Relaxed structures from a DFT study of Cl substituting for Si at the coincidence interface of B20 CoSi(001) with Ti-terminated TiN(111)

They can include metastable forms and reference structures, such as a clean host or a free molecule. Learned potentials proposed many of the starting structures, and made any amorphous part.

A periodic cell (ClCo72N45Si71Ti60), relaxed in r2SCAN with the first 54 atoms held:
249
Lattice="8.7644 0 0 -4.3822 13.1466 0 -0.7296 0.1152 23.0593" pbc="T T T"
N 1.45 0.997 18.618
N 7.294 0.954 18.637
N 2.917 3.534 18.581
N 0.014 3.611 18.566
N 5.823 3.569 18.634
N -1.472 6.168 18.585
N 1.44 6.208 18.599
N 4.365 6.162 18.616
N 4.38 0.949 18.683
N -2.945 8.817 18.679
N -0.006 8.824 18.674
N 2.901 8.774 18.662
N -1.475 11.44 18.699
N -4.361 11.509 18.673
N 1.457 11.472 18.734
Ti 2.895 5.268 19.647
Ti -1.435 2.768 19.661
Ti -1.472 7.897 19.737
Ti 2.973 10.552 19.706
Ti 0.004 0.122 19.779
Ti 2.877 0.099 19.753
Ti 4.371 2.693 19.843
Ti 1.453 2.789 19.82
Ti 5.835 5.296 19.815
Ti -0.015 5.352 19.8
Ti 4.337 7.865 19.83
Ti -2.953 10.542 19.849
Ti 1.444 7.903 19.906
Ti -0.01 10.596 19.942
Ti 1.472 13.241 19.915
Co -0.924 4.048 21.729
Co 3.558 4.154 21.725
Si 2.731 1.835 21.796
Si -1.687 6.347 21.818
Si 2.69 6.474 21.803
Si 6.923 1.785 21.872
Co -0.784 8.612 21.863
Co 3.519 8.699 21.856
Co -0.718 12.825 21.891
Co 3.406 12.785 21.879
Si -1.666 10.73 22
Si 2.469 10.727 22.034
Si 1.313 4.169 22.196
Si -3.056 12.839 22.184
Si 5.69 4.057 22.405
Si -3.041 8.518 22.393
Co 0.435 1.923 22.494
Co 0.453 6.366 22.608
Co 4.849 6.366 22.59
Si 1.326 8.508 22.609
Co 4.795 1.92 22.721
Co -3.926 10.729 22.677
Si 1.307 12.811 22.71
Co 0.402 10.696 22.89
Co -1.028 5.255 0.842
Co 3.339 5.261 0.802
Co 3.316 0.84 0.853
Co 7.768 0.879 0.941
Si -0.125 3.105 0.874
Si 4.194 3.128 0.887
Si -0.153 7.501 0.944
Si 4.253 7.52 0.929
Co -1.057 9.616 0.972
Co 3.357 9.652 1.012
Si -0.189 11.888 1.049
Si 4.259 11.871 1.019
Si 1.217 0.917 1.69
Si 1.22 5.29 1.662
Si 5.59 5.297 1.664
Si 5.58 0.928 1.775
Co 2.086 3.049 1.759
Co 6.485 3.06 1.777
Co -2.299 7.444 1.8
Co 2.101 7.442 1.804
Si -3.172 9.688 1.768
Si 1.212 9.673 1.86
Co -2.302 11.827 1.867
Co 2.099 11.833 1.903
Co -0.102 3.984 3.029
Co 4.27 3.986 3.032
Si 3.394 1.748 3.111
Si 7.792 1.75 3.126
Si -0.981 6.12 3.08
Si 3.411 6.119 3.087
Co -0.118 8.352 3.107
Co 4.28 8.361 3.103
Co -0.109 12.761 3.137
Co 4.289 12.765 3.131
Si -0.985 10.51 3.188
Si 3.419 10.518 3.204
Si 2.034 3.938 3.891
Si 6.414 3.937 3.897
Co 1.16 6.189 3.933
Co 1.176 1.787 3.991
Co 5.54 1.793 3.997
Co 5.537 6.175 3.961
Si -2.343 8.319 3.952
Si 2.046 8.321 3.961
Co -3.213 10.559 4.046
Si -2.35 12.697 3.983
Si 2.036 12.702 4.004
Co 1.162 10.561 4.054
Si -0.176 3.113 5.241
Co -1.034 5.275 5.211
Co 3.341 5.253 5.238
Co 3.365 0.866 5.277
Co 7.75 0.875 5.283
Si 4.226 3.117 5.295
Si -0.153 7.514 5.318
Si 4.238 7.503 5.323
Co -1.032 9.648 5.319
Co 3.359 9.642 5.322
Si -0.152 11.872 5.383
Si 4.234 11.875 5.381
Si 1.187 5.369 6.026
Si 1.212 0.89 6.142
Si 5.611 0.906 6.148
Co 2.071 3.039 6.147
Co 6.501 3.037 6.148
Si 5.618 5.31 6.081
Co -2.29 7.466 6.175
Co 2.082 7.477 6.184
Si -3.158 9.698 6.191
Si 1.222 9.71 6.193
Co 2.103 11.831 6.249
Co -2.293 11.823 6.254
Co -0.123 4.017 7.328
Co 4.392 3.982 7.391
Si 3.418 6.136 7.447
Si 3.456 1.688 7.475
Si -0.971 6.159 7.517
Co -0.097 8.391 7.471
Co 4.301 8.379 7.478
Co -0.061 12.733 7.514
Co 4.283 12.746 7.521
Si 7.773 1.71 7.59
Si -0.97 10.518 7.625
Si 3.422 10.525 7.62
Cl 1.734 3.736 8.221
Si 6.492 3.938 8.282
Co 5.581 6.179 8.273
Co 1.125 6.261 8.331
Si 2.05 8.335 8.345
Co 1.125 1.718 8.385
Co 5.6 1.792 8.356
Si -2.308 8.309 8.359
Si -2.354 12.667 8.401
Si 2.087 12.706 8.427
Co -3.223 10.551 8.488
Co 1.179 10.564 8.451
Co 3.375 5.266 9.5
Co 3.351 0.87 9.628
Si 4.252 3.137 9.655
Co -0.977 5.206 9.683
Si 4.27 7.423 9.744
Co 3.4 9.575 9.743
Co -0.98 9.569 9.766
Co 7.759 0.883 9.873
Si -0.101 7.43 9.985
Si -0.139 11.877 9.958
Si 4.246 11.765 10.162
Si 5.431 5.218 10.306
Si 1.274 5.266 10.405
Si 5.476 1.014 10.492
Co 2.194 3.119 10.464
Si -0.152 3.153 10.502
Co 6.337 3.158 10.487
Co -2.309 7.238 10.502
Co 2.168 7.362 10.492
Si 1.256 9.594 10.538
Si 1.275 0.951 10.555
Si -3.138 9.454 10.555
Co -2.275 11.774 10.631
Co 2.012 11.893 10.632
Ti 4.381 2.676 12.447
Ti 2.904 0.082 12.521
Ti 2.898 5.34 12.451
Ti -0.05 5.365 12.535
Ti 4.365 8.022 12.45
Ti -1.507 8.055 12.537
Ti -0.012 10.629 12.537
Ti -4.396 13.142 12.531
Ti 1.411 2.68 12.617
Ti 7.29 2.656 12.644
Ti 1.437 8.026 12.621
Ti 2.905 10.577 12.565
Ti 5.887 5.366 12.658
Ti -2.948 10.659 12.71
Ti 1.482 13.159 12.703
N 4.375 4.449 13.634
N 2.921 1.822 13.684
N 5.813 1.812 13.748
N -1.457 4.418 13.713
N 1.442 4.481 13.675
N -0.032 7.106 13.69
N 2.91 7.101 13.681
N 5.821 7.148 13.701
N -1.48 9.762 13.741
N -0.021 12.354 13.729
N -0.018 1.781 13.758
N 4.357 9.715 13.756
N 1.448 9.757 13.776
N 2.927 12.311 13.794
N -2.928 12.392 13.776
Ti 1.455 0.95 14.941
Ti 4.359 0.958 14.95
Ti -0.02 3.601 14.945
Ti 2.929 3.593 14.864
Ti 5.817 3.563 14.904
Ti -1.477 6.214 14.912
Ti 1.454 6.208 14.877
Ti 4.352 6.208 14.876
Ti -2.94 8.839 14.944
Ti -0.027 8.848 14.938
Ti 2.914 8.83 14.938
Ti 7.303 0.934 14.971
Ti 1.435 11.449 14.967
Ti -1.447 11.479 14.963
Ti 4.357 11.479 14.993
N 2.913 5.336 16.13
N 5.822 5.339 16.149
N 1.465 2.711 16.16
N 4.367 2.701 16.157
N 7.285 2.702 16.168
N -0.011 5.351 16.154
N -1.478 7.965 16.184
N 1.441 7.969 16.185
N 4.367 7.958 16.175
N -2.927 10.587 16.221
N -0.014 10.584 16.227
N 2.907 10.575 16.215
N -4.389 13.218 16.207
N -1.46 13.211 16.205
N 1.439 13.209 16.219
Ti 0.007 1.825 17.41
Ti 2.913 1.831 17.421
Ti 5.823 1.815 17.427
Ti 1.442 4.446 17.359
Ti 4.39 4.443 17.401
Ti -1.483 4.47 17.407
Ti -0.004 7.083 17.417
Ti 2.904 7.091 17.418
Ti 5.816 7.078 17.425
Ti -2.933 12.325 17.431
Ti -1.468 9.723 17.484
Ti 1.435 9.718 17.485
Ti 4.373 9.707 17.469
Ti 0.004 12.329 17.508
Ti 2.905 12.354 17.474

A slab (ClCo72N45Si71Ti60, net moment 7.8 μB), relaxed in r2SCAN with the first 54 atoms held:
249
Lattice="8.7644 0 0 -4.3822 13.1466 0 0 0 34.04" pbc="T T F"
N 2.917 3.534 12.516
N 0.014 3.611 12.501
N -1.472 6.168 12.519
N 1.44 6.208 12.533
N 4.38 0.949 12.618
N 1.45 0.997 12.553
N 7.294 0.954 12.572
N 5.823 3.569 12.569
N 4.365 6.162 12.551
N -0.006 8.824 12.609
N 2.901 8.774 12.597
N 5.819 8.817 12.614
N -1.475 11.44 12.634
N 4.403 11.509 12.608
N 1.457 11.472 12.668
Ti 7.329 2.768 13.596
Ti 2.895 5.268 13.582
Ti 2.973 10.552 13.641
Ti 0.004 0.122 13.714
Ti 2.877 0.099 13.688
Ti -0.015 5.352 13.735
Ti -1.472 7.897 13.672
Ti 5.854 0.094 13.85
Ti 4.371 2.693 13.777
Ti 1.453 2.789 13.754
Ti 5.835 5.296 13.75
Ti 1.444 7.903 13.841
Ti 4.337 7.865 13.765
Ti -2.953 10.542 13.784
Ti -0.01 10.596 13.877
Si 2.731 1.835 15.731
Co -0.924 4.048 15.664
Co 3.558 4.154 15.66
Si 2.69 6.474 15.738
Si 6.923 1.785 15.807
Si -1.687 6.347 15.753
Co -0.784 8.612 15.798
Co 3.519 8.699 15.791
Co -0.718 12.825 15.825
Co 3.406 12.785 15.813
Si -1.666 10.73 15.935
Si 2.469 10.727 15.968
Si 1.313 4.169 16.13
Si -3.056 12.839 16.119
Si 5.69 4.057 16.34
Si 5.723 8.518 16.328
Co 0.435 1.923 16.429
Co 0.453 6.366 16.543
Co 4.849 6.366 16.525
Si 1.326 8.508 16.544
Co 4.838 10.729 16.612
Si 1.307 12.811 16.645
Co 4.795 1.92 16.656
Co 0.402 10.696 16.824
Cl -0.009 3.623 4.706
Ti -0.01 0.05 6.532
Ti 2.911 0.075 6.528
Ti 5.835 0.076 6.529
Ti 1.46 2.704 6.507
Ti 4.373 2.718 6.514
Ti 7.288 2.705 6.511
Ti -0.01 5.381 6.501
Ti 2.933 5.384 6.511
Ti 5.814 5.387 6.512
Ti -1.473 7.988 6.524
Ti 1.452 7.99 6.524
Ti 4.374 7.99 6.524
Ti -2.932 10.609 6.53
Ti -0.01 10.607 6.53
Ti 2.914 10.611 6.534
N -0.01 1.828 7.616
N 2.929 1.82 7.638
N 5.82 1.82 7.64
N -1.473 4.468 7.6
N 1.454 4.468 7.601
N 4.373 4.468 7.631
N -0.011 7.125 7.647
N 2.912 7.11 7.648
N 5.833 7.112 7.652
N -1.469 9.73 7.662
N 1.45 9.73 7.663
N 4.371 9.728 7.663
N -2.926 12.349 7.664
N 2.908 12.348 7.665
N -0.009 12.352 7.662
Ti -0.012 3.581 8.826
Ti 2.915 3.579 8.834
Ti 5.834 3.574 8.832
Ti -1.468 6.211 8.841
Ti 1.449 6.212 8.83
Ti 4.373 0.948 8.861
Ti 1.45 0.957 8.85
Ti 7.297 0.953 8.855
Ti 4.37 6.213 8.851
Ti -2.929 8.848 8.878
Ti -0.011 8.846 8.876
Ti 2.908 8.844 8.875
Ti -1.466 11.472 8.885
Ti 1.451 11.469 8.883
Ti 4.373 11.468 8.879
N -0.009 0.075 10.126
N 2.92 0.065 10.126
N 5.829 0.069 10.136
N 1.455 2.704 10.088
N 4.378 2.699 10.095
N 7.293 2.704 10.09
N -0.01 5.343 10.087
N 2.912 5.332 10.085
N 5.832 5.336 10.092
N -1.474 7.966 10.121
N 1.447 7.971 10.124
N 4.372 7.968 10.122
N -2.929 10.59 10.142
N 2.908 10.589 10.143
N -0.009 10.588 10.154
Ti 0.006 1.829 11.338
Ti 1.438 4.447 11.303
Ti 4.392 4.442 11.345
Ti -1.482 4.47 11.339
Ti 2.916 1.825 11.355
Ti 5.828 1.812 11.357
Ti -0.004 7.092 11.362
Ti 2.905 7.093 11.362
Ti 5.819 7.077 11.369
Ti -1.464 9.724 11.419
Ti 1.437 9.723 11.423
Ti 4.372 9.714 11.396
Ti -2.937 12.326 11.365
Ti 0.008 12.325 11.438
Ti 2.908 12.356 11.401
Co 2.558 0.958 17.848
Co -1.782 5.373 17.843
Co 2.593 5.375 17.804
Co 7.019 0.998 17.944
Si -0.875 3.223 17.88
Si 3.454 3.243 17.884
Si -0.892 7.61 17.941
Si 3.506 7.627 17.927
Co -1.811 9.732 17.966
Co 2.615 9.761 18.01
Si -0.923 12.006 18.041
Si 3.509 11.986 18.013
Si 0.465 1.039 18.706
Si 0.473 5.402 18.676
Si 4.841 5.404 18.676
Si 4.835 1.047 18.781
Co 1.344 3.159 18.76
Co 5.739 3.174 18.787
Co 1.358 7.538 18.811
Co 5.729 7.533 18.799
Si 4.842 9.792 18.773
Si 0.469 9.78 18.858
Co -3.042 11.931 18.859
Co 1.355 11.948 18.903
Co -0.843 4.099 20.046
Co 3.521 4.098 20.039
Si 2.642 1.869 20.128
Si 7.046 1.873 20.145
Si -1.722 6.219 20.115
Si 2.662 6.22 20.113
Co -0.862 8.449 20.106
Co 3.536 8.456 20.104
Co -0.871 12.884 20.126
Co 3.543 12.881 20.126
Si -1.733 10.613 20.185
Si 2.669 10.622 20.196
Si 1.288 4.045 20.927
Si 5.666 4.047 20.924
Co 0.423 1.915 21.01
Co 4.79 1.917 21.01
Co 0.42 6.274 20.992
Co 4.795 6.27 20.99
Si 1.294 8.407 20.97
Si 5.672 8.409 20.961
Co 0.41 10.668 21.047
Co 4.801 10.667 21.036
Si -3.101 12.821 20.986
Si 1.28 12.825 20.999
Co 2.595 1 22.299
Co 6.979 1 22.298
Si -0.908 3.228 22.318
Si 3.475 3.231 22.336
Co 2.599 5.353 22.274
Co 6.972 5.359 22.263
Si -0.903 7.591 22.338
Si 3.483 7.59 22.338
Co -1.783 9.736 22.303
Co 2.601 9.736 22.304
Si -0.909 11.998 22.359
Si 3.479 11.996 22.356
Si 0.466 5.417 23.141
Si 4.845 5.408 23.146
Si 4.846 1.049 23.169
Si 0.461 1.051 23.169
Co 1.339 3.187 23.212
Co 5.716 3.176 23.196
Co 5.718 7.547 23.205
Co 1.338 7.551 23.207
Si 0.466 9.794 23.164
Si 4.851 9.793 23.159
Co -3.044 11.947 23.222
Co 1.334 11.949 23.222
Co -0.858 4.111 24.426
Co 3.535 4.107 24.491
Co -0.846 8.483 24.479
Co 3.538 8.484 24.474
Co -0.85 12.882 24.49
Co 3.537 12.868 24.475
Si 2.636 1.875 24.574
Si 7.039 1.895 24.608
Si -1.741 6.232 24.558
Si 2.641 6.23 24.551
Si -1.734 10.627 24.559
Si 2.65 10.63 24.558
Co 0.402 1.88 25.373
Co 4.771 1.899 25.395
Si 1.194 4.047 25.404
Si 5.702 4.051 25.358
Co 0.39 6.289 25.365
Co 4.775 6.274 25.366
Si 1.284 8.429 25.362
Si 5.665 8.42 25.364
Co 0.397 10.65 25.37
Co 4.787 10.648 25.368
Si -3.104 12.816 25.37
Si 1.275 12.81 25.372
Co 2.653 9.72 26.648
Co 7.013 0.892 26.659
Co 2.638 0.965 26.68
Co 2.634 5.341 26.653
Co -1.723 5.362 26.682
Co -1.735 9.717 26.652
Si 3.482 3.205 26.946
Si -0.848 7.585 26.946
Si 3.527 7.573 26.92
Si 3.518 11.929 26.924
Si -0.864 11.958 26.922
Co 5.716 3.181 27.448
Si 0.449 0.924 27.485
Si 4.883 0.933 27.549
Co 1.242 3.148 27.477
Si 4.879 5.367 27.537
Co 1.345 7.537 27.475
Co 5.713 7.527 27.488
Si 0.508 9.718 27.533
Si 4.887 9.721 27.533
Co -3.053 11.89 27.483
Co 1.32 11.877 27.487
Si 0.49 5.397 27.555

A slab (ClCo72N45Si71Ti60, net moment 9.3 μB), relaxed in r2SCAN with the first 54 atoms held:
249
Lattice="8.7644 0 0 -4.3822 13.1466 0 0 0 34.04" pbc="T T F"
N 2.917 3.534 12.516
N 0.014 3.611 12.501
N -1.472 6.168 12.519
N 1.44 6.208 12.533
N 4.38 0.949 12.618
N 1.45 0.997 12.553
N 7.294 0.954 12.572
N 5.823 3.569 12.569
N 4.365 6.162 12.551
N -0.006 8.824 12.609
N 2.901 8.774 12.597
N 5.819 8.817 12.614
N -1.475 11.44 12.634
N 4.403 11.509 12.608
N 1.457 11.472 12.668
Ti 7.329 2.768 13.596
Ti 2.895 5.268 13.582
Ti 2.973 10.552 13.641
Ti 0.004 0.122 13.714
Ti 2.877 0.099 13.688
Ti -0.015 5.352 13.735
Ti -1.472 7.897 13.672
Ti 5.854 0.094 13.85
Ti 4.371 2.693 13.777
Ti 1.453 2.789 13.754
Ti 5.835 5.296 13.75
Ti 1.444 7.903 13.841
Ti 4.337 7.865 13.765
Ti -2.953 10.542 13.784
Ti -0.01 10.596 13.877
Si 2.731 1.835 15.731
Co -0.924 4.048 15.664
Co 3.558 4.154 15.66
Si 2.69 6.474 15.738
Si 6.923 1.785 15.807
Si -1.687 6.347 15.753
Co -0.784 8.612 15.798
Co 3.519 8.699 15.791
Co -0.718 12.825 15.825
Co 3.406 12.785 15.813
Si -1.666 10.73 15.935
Si 2.469 10.727 15.968
Si 1.313 4.169 16.13
Si -3.056 12.839 16.119
Si 5.69 4.057 16.34
Si 5.723 8.518 16.328
Co 0.435 1.923 16.429
Co 0.453 6.366 16.543
Co 4.849 6.366 16.525
Si 1.326 8.508 16.544
Co 4.838 10.729 16.612
Si 1.307 12.811 16.645
Co 4.795 1.92 16.656
Co 0.402 10.696 16.824
Ti -0.01 0.081 6.525
Ti 2.912 0.08 6.527
Ti 5.834 0.082 6.528
Ti 1.451 2.716 6.506
Ti 4.373 2.715 6.508
Ti 7.296 2.717 6.51
Ti -0.01 5.357 6.502
Ti 2.911 5.357 6.504
Ti 5.835 5.36 6.505
Ti -1.471 7.991 6.52
Ti 1.449 7.992 6.52
Ti 4.374 7.991 6.521
Ti -2.931 10.608 6.531
Ti -0.011 10.608 6.534
Ti 2.912 10.61 6.536
N -0.01 1.831 7.635
N 2.915 1.831 7.636
N 5.833 1.831 7.638
N -1.472 4.468 7.623
N 1.453 4.468 7.624
N 4.373 4.469 7.624
N -0.011 7.105 7.639
N 2.912 7.104 7.637
N 5.833 7.106 7.642
N -1.47 9.73 7.661
N 1.451 9.73 7.662
N 4.371 9.729 7.66
N 2.91 12.35 7.658
N -2.928 12.35 7.658
N -0.009 12.35 7.66
Ti -0.012 3.582 8.833
Ti 2.917 3.58 8.838
Ti 5.832 3.575 8.835
Ti -1.471 6.214 8.845
Ti 1.453 6.214 8.834
Ti 4.37 6.211 8.841
Ti 4.373 0.946 8.862
Ti 7.293 0.949 8.858
Ti 1.454 0.953 8.853
Ti -2.93 8.847 8.875
Ti -0.011 8.845 8.874
Ti 2.909 8.843 8.872
Ti -1.464 11.472 8.885
Ti 1.45 11.469 8.883
Ti 4.373 11.471 8.874
N -0.009 0.074 10.124
N 2.921 0.064 10.126
N 5.829 0.068 10.136
N 1.457 2.704 10.092
N 4.378 2.697 10.097
N 7.291 2.704 10.094
N -0.01 5.345 10.091
N 2.914 5.334 10.084
N 5.83 5.337 10.091
N -1.475 7.966 10.121
N 1.448 7.971 10.124
N 4.372 7.966 10.118
N -2.929 10.59 10.14
N 2.908 10.589 10.141
N -0.009 10.589 10.151
Ti 0.006 1.829 11.339
Ti 1.438 4.448 11.306
Ti 4.392 4.443 11.346
Ti -1.482 4.471 11.341
Ti 2.917 1.825 11.356
Ti 5.827 1.812 11.358
Ti -0.004 7.092 11.363
Ti 2.906 7.094 11.361
Ti 5.819 7.078 11.369
Ti -1.464 9.723 11.417
Ti 1.437 9.722 11.421
Ti 4.372 9.714 11.395
Ti -2.937 12.325 11.366
Ti 0.008 12.326 11.438
Ti 2.908 12.355 11.401
Co 2.56 0.957 17.847
Co -1.782 5.374 17.844
Co 2.594 5.376 17.804
Co 7.02 0.998 17.943
Si -0.874 3.224 17.879
Si 3.456 3.244 17.884
Si -0.892 7.61 17.943
Si 3.506 7.627 17.928
Co -1.811 9.731 17.966
Co 2.615 9.76 18.011
Si -0.923 12.005 18.041
Si 3.509 11.985 18.012
Si 0.466 1.039 18.704
Si 0.475 5.404 18.676
Si 4.843 5.406 18.677
Si 4.836 1.046 18.78
Co 1.346 3.16 18.759
Co 5.741 3.175 18.788
Co 1.358 7.539 18.813
Co 5.729 7.533 18.802
Si 4.842 9.792 18.774
Si 0.468 9.779 18.858
Co -3.041 11.929 18.858
Co 1.355 11.946 18.902
Co -0.842 4.101 20.044
Co 3.522 4.1 20.038
Si 2.645 1.868 20.124
Si 7.048 1.875 20.141
Si -1.722 6.22 20.12
Si 2.664 6.223 20.114
Co -0.864 8.45 20.11
Co 3.537 8.457 20.107
Co -0.869 12.881 20.125
Co 3.546 12.878 20.123
Si -1.735 10.61 20.188
Si 2.669 10.621 20.196
Si 1.292 4.049 20.924
Si 5.67 4.053 20.927
Co 0.424 1.917 21.002
Co 4.792 1.917 21.003
Co 0.418 6.274 20.99
Co 4.799 6.273 20.988
Si 1.292 8.406 20.974
Si 5.672 8.41 20.97
Co 0.406 10.664 21.048
Co 4.802 10.664 21.037
Si -3.099 12.819 20.982
Si 1.281 12.821 20.997
Co 2.605 0.997 22.29
Co 6.989 1 22.284
Si -0.901 3.233 22.32
Si 3.479 3.233 22.322
Co -1.776 5.36 22.274
Co 2.61 5.361 22.272
Si -0.904 7.592 22.347
Si 3.485 7.593 22.338
Co -1.784 9.733 22.315
Co 2.599 9.737 22.302
Si -0.91 11.989 22.362
Si 3.478 11.992 22.354
Si 0.464 1.043 23.147
Si 0.47 5.406 23.131
Si 4.855 5.419 23.142
Si 4.849 1.042 23.151
Co 1.339 3.177 23.196
Co 5.721 3.182 23.194
Co 1.334 7.546 23.206
Co 5.721 7.56 23.231
Si 0.463 9.79 23.171
Si 4.848 9.801 23.172
Co 1.332 11.942 23.216
Co -3.044 11.952 23.217
Si 2.65 1.867 24.55
Si 7.029 1.866 24.55
Co -0.843 4.103 24.474
Co 3.551 4.107 24.474
Si -1.73 6.243 24.548
Si 2.659 6.238 24.547
Co -0.853 8.488 24.499
Co 3.535 8.475 24.473
Co -0.847 12.876 24.489
Co 3.532 12.875 24.48
Si -1.76 10.62 24.593
Si 2.645 10.615 24.557
Co 0.4 1.883 25.377
Co 4.787 1.887 25.373
Si 1.286 4.032 25.356
Si 5.67 4.037 25.361
Co 0.41 6.248 25.362
Co 4.8 6.283 25.393
Si 1.278 8.411 25.36
Si 5.618 8.478 25.414
Co 0.381 10.642 25.383
Co 4.783 10.66 25.364
Si -3.11 12.8 25.364
Si 1.289 12.8 25.366
Co 2.647 5.324 26.643
Co 2.609 9.675 26.625
Co 7.039 0.945 26.66
Co 2.638 0.951 26.652
Co -1.747 5.34 26.653
Co -1.713 9.701 26.721
Si 3.5 11.919 26.841
Si -0.857 3.193 26.925
Si 3.527 3.185 26.922
Si -0.842 7.534 26.86
Si 3.498 7.556 26.869
Si -0.837 11.996 26.854
Si 0.506 0.957 27.542
Si 4.895 0.968 27.541
Co 1.333 3.129 27.48
Co 5.715 3.135 27.487
Si 0.503 5.325 27.538
Si 4.872 5.334 27.546
Co 1.32 7.489 27.49
Co -3.03 11.859 27.497
Co 1.321 11.892 27.5
Co 5.721 7.527 27.559
Si 0.53 9.7 27.558
Cl -2.915 9.629 28.664
